Relaxed structures from a DFT study of an O vacancy near the interface of amorphous HfO2 on amorphous InGa3Zn2O8

They can include metastable forms and reference structures, such as a clean host or a free molecule. Learned potentials proposed many of the starting structures, and made any amorphous part.

A periodic cell (Ga30Hf40In10O159Zn20, charge +1, net moment 1 μB), relaxed in r2SCAN:
259
Lattice="11 0 0 0 11 0 0 0 25.96" pbc="T T T"
O 6.283 8.392 0.007
Ga 0.853 4.843 0.204
O 0.615 1.329 0.372
Ga 1.809 9.355 0.549
O 4.512 5.738 0.731
O 4.282 10.987 0.663
O 0.518 8.064 0.825
O 3.446 8.455 0.91
Zn 4.766 1.889 0.981
O 10.266 5.834 0.956
In 9.718 2.438 1.081
O 7.69 9.96 1.325
Zn 7.275 0.85 1.72
O 1.828 5.516 1.681
O 7.175 5.865 1.713
Zn 7.078 7.971 1.783
In 9.786 9.813 1.819
O 1.041 10.37 1.934
Ga 1.401 1.299 2.115
O 6.214 2.619 2.145
Zn 5.709 4.572 2.077
Ga 4.502 9.771 2.091
O 3.155 2.03 2.169
Ga 0.506 6.783 2.272
O 9.031 7.785 2.332
O 0.591 3.044 2.363
O 9.337 0.859 2.461
Ga 8.894 5.613 2.524
In 3.467 6.769 2.452
O 8.897 3.725 2.552
Zn 2.629 3.844 2.687
O 5.234 8.076 2.854
O 5.774 0.055 2.991
O 1.711 7.858 3.164
O 4.239 4.9 3.37
O 3.348 10.169 3.477
Zn 7.551 2.873 3.62
O 10.588 5.807 3.563
Zn 4.062 1.017 3.686
Ga 1.51 9.669 3.722
Ga 0.162 4.075 3.865
O 10.314 9.643 3.984
O 1.176 0.768 4.052
O 8.176 6.053 4.291
In 10.088 0.801 4.483
In 9.067 7.951 4.485
Ga 6.751 10.646 4.474
O 1.894 4.266 4.561
Ga 5.456 7.868 4.702
O 7.106 8.881 4.698
O 8.026 0.977 4.928
O 3.49 6.905 4.867
O 10.239 2.967 5.01
O 6.625 3.556 5.115
Ga 3.461 5.051 5.145
O 3.703 1.974 5.256
Ga 7.228 5.192 5.56
O 1.644 9.35 5.592
O 5.907 6.437 5.734
O 5.895 0.241 5.996
In 1.919 1.248 5.991
Ga 2.772 8.04 6.103
Zn 5.074 2.906 6.162
O 4.583 8.707 6.333
O 10.825 0.333 6.54
O 9.752 7.912 6.455
Zn 0.027 9.331 6.66
Ga 7.468 1.139 6.752
Ga 10.452 3.411 6.769
O 4.062 4.529 6.823
Ga 4.751 10.39 7.115
O 1.05 2.643 7.299
O 7.974 5.193 7.283
O 10.575 5.156 7.254
O 3.058 0.057 7.401
Zn 5.696 7.293 7.402
O 9.09 2.344 7.549
O 6.32 2.334 7.577
Ga 9.16 6.611 7.603
O 2.052 7.432 7.689
O 8.328 10.788 7.793
Ga 9.957 0.684 8.171
Zn 0.996 5.847 8.218
O 7.438 7.662 8.251
O 0.444 9.793 8.638
O 5.763 10.355 8.645
In 7.706 3.623 8.694
Ga 4.22 4.687 8.732
Ga 7.466 9.45 8.848
O 4.568 6.705 8.863
Ga 2.221 10.368 8.893
Zn 1.818 2.642 8.976
O 3.785 2.894 9.137
Zn 5.429 1.627 9.173
O 10.229 6.842 9.212
Ga 2.877 7.423 9.412
O 6.008 4.644 9.517
O 2.428 5.492 9.569
O 3.469 9.202 9.591
O 1.932 0.791 9.972
O 9.937 1.04 10.005
Ga 10.813 8.629 9.957
O 7.191 2.1 10.081
In 6.311 6.626 10.146
O 9.047 9.246 10.117
O 8.945 4.041 10.521
O 6.513 8.827 10.509
O 1.382 7.829 10.614
Ga 4.923 9.93 10.616
O 1.289 3.189 10.742
Ga 9.617 5.776 10.655
Ga 8.207 0.69 10.754
O 4.837 0.757 10.759
Zn 0.474 0.388 11.131
In 3.291 2.03 11.228
O 8.159 6.687 11.2
Ga 1.969 4.883 11.389
Ga 8.108 8.52 11.54
Zn 7.246 3.161 11.7
O 3.642 4.063 11.7
O 0.065 5.321 11.658
In 10.447 3.159 11.899
O 5.246 6.68 11.943
O 0.084 9.603 11.902
O 4.623 9.46 12.366
O 7.85 1.314 12.507
Ga 1.127 8.047 12.505
Ga 4.883 5.039 12.55
O 10.869 1.312 12.772
O 2.132 6.32 12.815
O 2.729 0.907 12.893
O 6.327 4.012 13.051
Zn 5.789 8.165 13.186
O 1.287 3.662 13.346
O 7.724 8.617 13.275
O 10.564 7.362 13.352
Zn 10.295 10.457 13.468
Zn 3.453 10.213 13.586
O 9.689 4.12 13.734
Hf 0.258 5.464 13.847
O 2.115 8.61 14.037
Hf 1.498 1.866 14.128
Hf 7.279 0.852 14.372
O 4.328 5.232 14.368
Zn 9.009 7.647 14.51
Hf 3.198 6.926 14.696
O 8.886 10.704 14.785
O 5.598 2.027 14.858
O 4.969 7.92 14.928
O 0.526 10.849 15.027
Hf 5.72 4.026 15.125
O 1.667 5.672 15.345
O 6.019 10.571 15.343
O 8.378 2.174 15.421
O 2.926 2.361 15.536
O 3.255 10.535 15.486
O 7.311 5.09 15.615
O 10.09 5.931 15.559
O 0.289 2.254 15.743
Hf 9.125 4.129 15.791
Hf 9.917 0.865 16.147
O 7.978 7.957 16.08
Hf 1.545 9.473 16.148
Hf 4.48 0.938 16.214
Hf 6.145 8.825 16.462
O 2.704 7.694 16.582
O 10.972 8.103 16.665
O 5.378 3.98 17.087
O 10.935 4.142 17.072
Hf 0.681 6.205 17.069
Hf 1.769 2.997 17.166
O 10.14 10.386 17.507
O 5.914 1.202 17.637
O 5.466 7.168 17.557
O 8.426 4.265 17.703
Hf 9.13 8.504 17.738
Hf 6.833 5.602 17.847
O 9.467 1.821 17.915
O 3.458 1.891 17.927
O 4.902 9.714 17.92
O 7.472 9.685 17.914
O 2.132 10.143 17.866
O 2.169 4.838 18.003
Hf 3.657 8.074 18.444
O 0.99 1.781 18.553
O 8.229 6.858 18.65
Hf 5.252 2.835 18.839
Hf 10.026 3.646 18.909
O 10.734 5.782 18.899
O 1.638 7.523 18.968
Hf 6.391 10.943 19.24
Hf 10.051 0.413 19.279
Hf 2.644 0.502 19.352
O 6.073 4.754 19.467
O 10.123 8.454 19.537
O 3.819 6.457 19.683
O 6.897 2.087 19.813
Hf 1.76 5.628 19.922
O 4.603 0.93 20.007
O 3.219 9.424 20.086
O 8.338 10.805 20.13
O 0.763 10.786 20.188
O 0.704 3.909 20.309
O 8.823 4.536 20.252
O 4.157 3.446 20.45
Hf 9.452 6.508 20.442
O 9.835 2.086 20.477
Hf 0.953 8.771 20.524
O 6.116 9.747 20.945
O 2.331 1.626 21.138
Hf 4.719 5.324 21.207
Hf 7.591 3.263 21.296
O 0.395 6.797 21.262
O 8.033 7.688 21.302
Hf 0.528 2.316 21.55
O 2.632 5.585 21.749
Hf 8.087 9.627 21.819
Hf 4.345 9.045 21.873
O 10.252 9.475 21.93
Hf 4.183 2.015 22.021
O 6.62 4.901 22.006
O 5.277 7.183 22.023
O 2.269 8.433 22.154
O 6.202 2.144 22.506
O 9.134 5.721 22.453
O 4.191 10.964 22.52
O 8.68 2.831 22.948
O 4.223 3.982 22.914
Hf 7.233 6.675 22.944
O 0.455 3.499 23.135
Hf 1.615 6.755 23.088
O 0.412 0.943 23.233
O 7.208 8.698 23.502
O 8.658 10.767 23.492
Hf 10.649 10.155 23.743
Hf 9.627 4.405 23.892
O 3.154 1.721 24.023
O 0.305 8.201 23.962
O 4.274 8.927 24.014
Hf 7.091 2.198 24.406
O 3.095 6.364 24.406
O 0.305 5.793 24.526
O 5.791 5.965 24.468
Hf 3.909 10.864 24.559
O 6.055 0.309 24.678
Hf 1.251 2.188 24.667
O 8.485 6.531 24.723
Hf 4.128 4.484 24.803
O 1.912 10.288 24.948
O 8.017 3.915 25.088
Hf 7.486 9.967 25.158
O 5.411 3.001 25.403
Hf 10.179 7.359 25.401
Hf 4.633 7.459 25.353
O 10.659 3.498 25.526
O 2.318 3.823 25.485
O 9.59 9.414 25.508
Zn 7.186 5.48 25.816
O 8.19 1.265 25.884

A periodic cell (Ga30Hf40In10O159Zn20, charge +2), relaxed in r2SCAN:
259
Lattice="11 0 0 0 11 0 0 0 25.96" pbc="T T T"
O 6.304 8.361 0.01
Ga 0.863 4.812 0.24
O 0.616 1.319 0.385
Ga 1.826 9.352 0.581
O 4.307 10.993 0.679
O 4.532 5.727 0.754
O 0.502 8.094 0.857
O 3.472 8.458 0.923
Zn 4.791 1.895 0.992
O 10.292 5.833 0.982
In 9.706 2.451 1.085
O 7.71 9.952 1.323
Zn 7.292 0.845 1.724
O 1.852 5.534 1.696
O 7.201 5.874 1.727
Zn 7.096 7.981 1.793
In 9.808 9.822 1.821
O 1.079 10.389 1.968
Ga 1.421 1.325 2.107
Zn 5.715 4.595 2.085
Ga 4.524 9.793 2.113
O 3.175 2.052 2.167
O 6.232 2.654 2.17
O 0.618 3.086 2.337
Ga 0.539 6.809 2.288
O 9.045 7.801 2.361
O 9.348 0.875 2.464
In 3.498 6.792 2.462
O 8.954 3.762 2.594
Ga 8.915 5.66 2.557
Zn 2.653 3.863 2.693
O 5.262 8.107 2.877
O 5.809 0.086 2.999
O 1.753 7.891 3.168
O 4.24 4.928 3.396
O 3.388 10.213 3.516
Zn 7.559 2.943 3.634
O 10.621 5.852 3.59
Zn 4.113 1.066 3.683
Ga 1.551 9.705 3.742
Ga 0.152 4.104 3.832
O 10.318 9.701 4.005
O 1.19 0.855 4.053
O 8.204 6.114 4.329
In 10.1 0.855 4.484
In 9.067 8.019 4.509
Ga 6.776 10.728 4.506
O 1.889 4.227 4.606
Ga 5.481 7.934 4.729
O 7.115 8.963 4.746
O 8.041 1.078 4.932
O 3.519 6.939 4.892
O 10.269 3.042 5.047
O 3.786 2.139 5.189
O 6.71 3.65 5.17
Ga 3.449 5.084 5.151
Ga 7.278 5.296 5.642
O 1.621 9.354 5.594
O 5.938 6.53 5.795
In 1.927 1.619 5.88
O 5.896 0.378 5.995
Ga 2.788 8.09 6.096
Zn 5.117 3.053 6.167
O 4.582 8.816 6.348
O 10.845 0.451 6.546
O 9.725 8.033 6.487
Zn 0.002 9.447 6.631
Ga 7.459 1.339 6.737
Ga 10.401 3.595 6.787
O 4.016 4.606 6.863
Ga 4.678 10.545 7.045
O 2.985 0.247 7.258
O 1.043 2.871 7.293
O 10.559 5.325 7.364
O 7.976 5.358 7.388
Zn 5.708 7.411 7.443
O 9.068 2.501 7.547
O 6.33 2.514 7.609
Ga 9.163 6.786 7.695
O 2.079 7.471 7.681
O 8.273 10.969 7.808
Ga 9.936 0.848 8.106
Zn 1.183 5.786 8.071
O 7.419 7.873 8.321
O 5.641 10.646 8.644
O 0.4 9.864 8.654
Ga 2.164 10.498 8.721
In 7.708 3.741 8.826
Ga 4.239 4.746 8.772
Ga 7.311 9.671 8.839
Zn 1.839 2.703 8.948
O 4.596 6.812 8.906
Zn 5.429 1.66 9.134
O 3.819 2.918 9.153
O 10.078 7.199 9.365
Ga 2.917 7.523 9.386
O 3.43 9.355 9.414
O 2.477 5.523 9.523
O 5.987 4.743 9.579
O 2.017 0.861 9.909
O 10.124 1.238 9.928
O 7.296 2.003 10.041
Ga 10.958 8.725 10.033
In 6.322 6.729 10.206
O 8.63 9.94 10.324
O 9.05 4.33 10.362
O 6.267 8.951 10.457
Ga 4.739 10.07 10.619
Ga 8.509 0.788 10.718
O 1.264 3.262 10.703
O 1.509 7.847 10.651
Ga 9.569 6.044 10.781
O 4.955 0.945 10.986
Zn 0.629 0.476 11.156
In 3.234 2.139 11.238
Ga 1.952 4.958 11.336
O 8.148 7.079 11.344
Ga 7.785 8.882 11.624
O 3.619 4.151 11.657
O 0.07 5.439 11.657
Zn 6.409 2.272 11.788
In 10.356 3.255 11.76
O 0.065 9.587 11.786
O 5.315 6.688 12.025
O 4.168 9.397 12.219
O 7.802 0.981 12.413
Ga 1.196 7.989 12.537
Ga 4.922 5.021 12.551
O 10.741 1.335 12.669
O 2.504 0.877 12.755
O 2.17 6.296 12.843
O 6.166 3.726 12.915
Zn 5.48 8.309 13.163
O 7.126 9.409 13.194
O 1.29 3.653 13.279
O 10.613 7.361 13.412
Zn 10.349 10.457 13.412
Zn 3.245 10.243 13.591
O 9.694 4.089 13.653
Hf 0.28 5.39 13.84
Hf 1.388 1.879 14.101
O 2.081 8.546 14.108
Hf 7.268 0.357 14.277
O 4.415 5.151 14.39
O 5.606 1.772 14.725
Hf 3.212 6.805 14.733
O 8.987 10.425 14.787
Zn 9.463 7.546 14.926
O 4.923 7.87 14.942
Hf 5.78 3.8 15.032
O 0.572 10.859 14.995
O 8.341 1.894 15.308
O 1.694 5.535 15.356
O 2.828 2.26 15.494
O 7.378 4.812 15.494
O 5.964 10.401 15.48
O 3.235 10.47 15.494
O 0.049 2.302 15.588
O 10.145 5.721 15.587
Hf 9.205 3.842 15.728
Hf 9.887 0.743 16.11
O 7.999 7.831 16.063
Hf 4.512 0.85 16.183
Hf 1.529 9.41 16.158
Hf 6.152 8.637 16.509
O 2.653 7.595 16.597
O 10.911 7.972 16.565
O 5.415 3.766 17.008
O 0.003 4.024 17.126
Hf 0.716 6.083 17.093
Hf 1.798 2.931 17.173
O 5.45 6.965 17.495
O 10.219 10.261 17.482
O 5.894 1.058 17.647
O 8.48 4.148 17.628
Hf 6.861 5.431 17.776
Hf 9.12 8.403 17.788
O 9.458 1.712 17.875
O 3.465 1.812 17.908
O 7.5 9.58 17.911
O 2.191 10.018 17.868
O 2.215 4.758 18.02
O 4.962 9.508 18.024
O 0.992 1.647 18.47
Hf 3.639 7.965 18.457
O 8.214 6.736 18.629
Hf 5.256 2.721 18.826
Hf 10.026 3.543 18.902
O 10.735 5.692 18.902
O 1.618 7.43 18.974
Hf 10.069 0.318 19.246
Hf 2.649 0.411 19.344
Hf 6.393 10.829 19.25
O 6.091 4.631 19.403
O 10.123 8.356 19.546
O 3.815 6.368 19.691
O 6.901 1.981 19.811
Hf 1.754 5.54 19.949
O 4.596 0.84 20.002
O 3.203 9.331 20.106
O 8.359 10.702 20.106
O 8.819 4.44 20.232
O 0.772 10.693 20.163
O 0.718 3.805 20.284
O 4.177 3.371 20.449
Hf 9.442 6.414 20.442
O 9.862 1.984 20.451
Hf 0.961 8.689 20.55
O 6.127 9.691 20.983
O 2.322 1.557 21.118
Hf 4.715 5.253 21.21
Hf 7.57 3.19 21.287
O 0.393 6.709 21.276
O 8.038 7.624 21.293
Hf 0.523 2.238 21.562
O 2.633 5.515 21.765
Hf 8.106 9.562 21.823
Hf 4.346 8.988 21.889
O 10.277 9.406 21.937
Hf 4.175 1.954 22.022
O 6.619 4.849 21.975
O 5.272 7.122 22.028
O 2.268 8.365 22.175
O 9.124 5.655 22.438
O 6.192 2.094 22.507
O 4.179 10.914 22.527
O 8.674 2.789 22.94
O 4.228 3.934 22.919
Hf 7.231 6.623 22.939
O 0.456 3.453 23.131
Hf 1.619 6.691 23.11
O 0.424 0.896 23.248
O 7.224 8.639 23.505
O 8.674 10.716 23.485
Hf 10.663 10.105 23.749
Hf 9.632 4.365 23.89
O 3.158 1.687 24.023
O 0.332 8.159 23.986
O 4.284 8.892 24.026
Hf 7.093 2.166 24.406
O 3.112 6.326 24.419
O 0.31 5.753 24.543
O 5.806 5.925 24.479
Hf 3.922 10.833 24.571
O 6.07 0.273 24.675
Hf 1.259 2.164 24.675
O 8.512 6.488 24.712
Hf 4.138 4.452 24.801
O 1.929 10.269 24.972
O 8.025 3.885 25.09
Hf 7.499 9.928 25.152
O 5.423 2.975 25.406
Hf 10.191 7.326 25.416
Hf 4.651 7.428 25.366
O 10.665 3.481 25.532
O 2.326 3.796 25.502
O 9.597 9.383 25.506
Zn 7.215 5.458 25.83
O 8.195 1.257 25.893

A periodic cell (Ga30Hf40In10O159Zn20, charge +1, net moment 1 μB), relaxed in r2SCAN:
259
Lattice="11 0 0 0 11 0 0 0 25.96" pbc="T T T"
O 6.29 8.372 -0.002
Ga 0.85 4.83 0.218
O 0.61 1.33 0.378
Ga 1.81 9.344 0.55
O 4.509 5.732 0.733
O 4.286 10.993 0.666
O 0.547 8.029 0.805
O 3.456 8.458 0.91
Zn 4.757 1.896 0.985
O 10.259 5.82 0.964
In 9.7 2.449 1.081
O 7.668 9.966 1.324
Zn 7.258 0.855 1.722
O 1.829 5.516 1.686
O 7.174 5.871 1.705
Zn 7.077 7.972 1.78
In 9.774 9.834 1.807
O 1.033 10.367 1.922
Ga 1.393 1.313 2.113
O 6.201 2.63 2.148
Zn 5.707 4.584 2.087
Ga 4.507 9.785 2.098
O 3.149 2.045 2.173
Ga 0.503 6.782 2.274
O 9.04 7.802 2.303
O 0.58 3.062 2.363
In 3.465 6.787 2.448
O 9.322 0.87 2.453
Ga 8.887 5.609 2.522
O 8.876 3.726 2.555
Zn 2.634 3.859 2.696
O 5.241 8.093 2.852
O 5.766 0.074 3.014
O 1.704 7.862 3.167
O 4.238 4.936 3.38
O 3.338 10.182 3.47
Zn 7.534 2.874 3.633
O 10.575 5.817 3.566
Zn 4.05 1.032 3.693
Ga 1.498 9.679 3.708
Ga 0.165 4.091 3.876
O 1.168 0.792 4.034
O 10.312 9.665 3.965
O 8.149 6.09 4.265
In 10.078 0.827 4.469
In 9.058 7.979 4.455
Ga 6.744 10.685 4.504
O 1.899 4.3 4.56
Ga 5.467 7.896 4.703
O 7.105 8.918 4.699
O 8.014 1.029 4.92
O 3.509 6.964 4.871
O 10.236 2.99 5.019
O 6.602 3.597 5.108
Ga 3.455 5.107 5.148
O 3.7 1.989 5.267
Ga 7.226 5.227 5.555
O 1.653 9.393 5.578
O 5.905 6.472 5.747
O 5.913 0.286 6.038
In 1.901 1.272 5.979
Ga 2.805 8.112 6.103
Zn 5.056 2.958 6.168
O 9.735 7.955 6.418
O 4.61 8.766 6.358
O 10.813 0.33 6.497
Zn 0.039 9.335 6.643
Ga 7.485 1.227 6.761
Ga 10.413 3.454 6.786
O 4.032 4.577 6.83
O 10.618 5.224 7.171
Ga 4.763 10.445 7.151
O 1.002 2.642 7.295
O 7.993 5.238 7.258
O 3.057 0.09 7.394
Zn 5.698 7.328 7.413
O 9.059 2.344 7.526
O 6.322 2.416 7.587
Ga 9.204 6.627 7.554
O 2.091 7.514 7.69
O 8.294 10.812 7.784
Ga 9.944 0.681 8.112
Zn 1.02 5.926 8.165
O 7.419 7.729 8.275
O 0.47 9.816 8.609
In 7.681 3.695 8.748
Ga 4.192 4.726 8.74
O 5.728 10.528 8.738
O 4.575 6.79 8.897
Ga 7.49 9.512 8.884
Ga 2.225 10.399 8.882
Zn 1.782 2.69 8.956
Zn 5.414 1.646 9.127
O 3.771 2.901 9.119
O 10.291 6.989 9.128
Ga 2.894 7.496 9.422
O 5.962 4.703 9.483
O 2.427 5.535 9.533
O 3.491 9.292 9.646
O 10.075 0.942 9.928
O 1.974 0.823 9.97
O 9.283 4.176 10.008
Ga 10.812 8.721 9.964
O 7.231 2.095 10.114
In 6.354 6.667 10.128
O 9.04 9.357 10.161
Ga 9.696 5.858 10.515
O 6.541 8.935 10.528
O 1.397 7.866 10.607
O 1.283 3.237 10.733
Ga 4.962 10.036 10.654
O 4.912 0.952 10.926
Ga 8.653 1.394 11.014
O 8.229 6.732 11.135
Zn 0.565 0.406 11.185
In 3.184 2.123 11.221
Ga 1.952 4.951 11.36
O 3.632 4.142 11.637
Ga 8.128 8.554 11.551
O 0.059 5.4 11.661
Zn 6.212 2.17 11.842
In 10.385 3.257 11.867
O 0.12 9.605 11.903
O 5.368 6.658 11.968
O 7.58 0.756 12.441
O 4.671 9.534 12.389
Ga 4.951 5 12.506
Ga 1.157 8.048 12.505
O 10.847 1.281 12.793
O 2.155 6.338 12.809
O 2.685 0.906 12.859
O 6.158 3.685 12.953
Zn 5.798 8.178 13.196
O 1.291 3.68 13.315
O 7.737 8.599 13.287
O 10.607 7.407 13.421
Zn 10.363 10.408 13.505
Zn 3.43 10.223 13.588
O 9.716 4.151 13.742
Hf 0.267 5.488 13.856
O 2.16 8.6 14.038
Hf 1.471 1.895 14.107
O 4.399 5.21 14.335
Hf 7.304 0.64 14.425
Zn 9.014 7.648 14.524
Hf 3.234 6.882 14.69
O 5.633 1.895 14.849
O 8.954 10.57 14.845
O 4.988 7.886 14.929
Hf 5.739 3.919 15.078
O 0.579 10.845 15.062
O 1.696 5.637 15.343
O 8.422 2.067 15.36
O 6.029 10.464 15.405
O 2.92 2.322 15.523
O 7.338 4.958 15.524
O 3.292 10.488 15.499
O 10.117 5.88 15.591
O 0.252 2.279 15.706
Hf 9.175 4.039 15.764
O 7.976 7.859 16.103
Hf 9.955 0.82 16.158
Hf 4.481 0.903 16.222
Hf 1.576 9.429 16.153
Hf 6.153 8.727 16.509
O 2.726 7.65 16.583
O 10.993 8.069 16.667
O 5.398 3.883 17.047
O 10.961 4.103 17.099
Hf 0.696 6.165 17.071
Hf 1.779 2.97 17.164
O 5.451 7.073 17.548
O 10.157 10.341 17.527
O 5.913 1.133 17.647
O 8.44 4.221 17.668
Hf 9.149 8.452 17.742
Hf 6.847 5.533 17.823
O 9.471 1.782 17.911
O 3.464 1.856 17.923
O 7.494 9.629 17.922
O 2.172 10.096 17.869
O 2.187 4.803 18.011
O 4.937 9.62 17.99
O 0.997 1.728 18.52
Hf 3.653 8.022 18.459
O 8.222 6.806 18.65
Hf 5.258 2.786 18.836
Hf 10.025 3.609 18.907
O 10.736 5.752 18.901
O 1.636 7.488 18.975
Hf 6.388 10.882 19.247
Hf 10.045 0.373 19.286
Hf 2.642 0.466 19.355
O 6.074 4.708 19.437
O 10.119 8.411 19.544
O 3.814 6.414 19.693
O 6.899 2.046 19.815
Hf 1.754 5.591 19.929
O 4.599 0.892 20.009
O 3.206 9.385 20.104
O 8.334 10.767 20.134
O 8.813 4.498 20.238
O 0.764 10.749 20.18
O 0.704 3.868 20.298
O 4.166 3.412 20.448
Hf 9.444 6.472 20.437
O 9.837 2.051 20.478
Hf 0.954 8.737 20.535
O 6.114 9.719 20.969
O 2.323 1.602 21.133
Hf 4.712 5.29 21.212
Hf 7.588 3.229 21.295
O 0.391 6.763 21.267
O 8.031 7.662 21.302
Hf 0.522 2.29 21.559
O 2.624 5.552 21.756
Hf 8.089 9.597 21.828
Hf 4.338 9.018 21.884
O 10.256 9.457 21.931
Hf 4.178 1.988 22.02
O 6.617 4.875 21.991
O 5.271 7.155 22.026
O 2.259 8.404 22.17
O 9.126 5.686 22.439
O 6.196 2.121 22.505
O 4.177 10.943 22.523
O 4.22 3.959 22.915
Hf 7.23 6.649 22.939
O 8.672 2.814 22.954
O 0.45 3.486 23.135
Hf 1.605 6.725 23.095
O 0.409 0.926 23.239
O 7.217 8.668 23.509
O 8.661 10.743 23.497
Hf 10.651 10.135 23.747
Hf 9.618 4.395 23.898
O 3.148 1.706 24.024
O 0.289 8.178 23.962
O 4.272 8.912 24.019
Hf 7.084 2.183 24.407
O 3.096 6.349 24.406
O 0.299 5.776 24.535
O 5.79 5.944 24.466
Hf 3.905 10.851 24.563
O 6.05 0.291 24.669
Hf 1.247 2.18 24.67
O 8.495 6.488 24.709
Hf 4.124 4.471 24.802
O 1.907 10.275 24.947
O 8.016 3.892 25.101
Hf 7.481 9.955 25.158
O 5.406 2.989 25.4
Hf 10.172 7.345 25.412
Hf 4.636 7.443 25.355
O 10.655 3.489 25.526
O 2.314 3.812 25.491
O 9.591 9.402 25.521
Zn 7.183 5.462 25.814
O 8.181 1.251 25.883
